Relaxed crystal structures

EuAg2Si2 (I4/mmm), relaxed in r2SCAN:
{"group": "I4/mmm", "cell": {"a": 4.288, "c": 10.56}, "sites": [["Eu", "2a", 0, 0, 0], ["Ag", "4d", 0, 0.5, 0.25], ["Si", "4e", 0, 0, 0.3908]]}

Eu3Be2Si4 (P-62m), relaxed in r2SCAN:
{"group": "P-62m", "cell": {"a": 6.856, "c": 4.419}, "sites": [["Eu", "3f", 0.67, 0, 0], ["Be", "2d", "1/3", "2/3", 0.5], ["Si", "1b", 0, 0, 0.5], ["Si", "3g", 0.345, 0, 0.5]]}

Eu4Be3Si5 (P-6m2), relaxed in r2SCAN:
{"group": "P-6m2", "cell": {"a": 7.916, "c": 4.394}, "sites": [["Eu", "1c", "1/3", "2/3", 0], ["Eu", "3j", 0.8327, 0.1673, 0], ["Be", "3k", 0.5026, 0.4974, 0.5], ["Si", "1b", 0, 0, 0.5], ["Si", "1f", "2/3", "1/3", 0.5], ["Si", "3k", 0.1729, 0.8271, 0.5]]}

Sr4Be3Si5 (P-6m2), no spin, relaxed in r2SCAN:
{"group": "P-6m2", "cell": {"a": 8.04, "c": 4.672}, "sites": [["Sr", "1c", "1/3", "2/3", 0], ["Sr", "3j", 0.8334, 0.1666, 0], ["Be", "3k", 0.5031, 0.4969, 0.5], ["Si", "1b", 0, 0, 0.5], ["Si", "1f", "2/3", "1/3", 0.5], ["Si", "3k", 0.1735, 0.8265, 0.5]]}
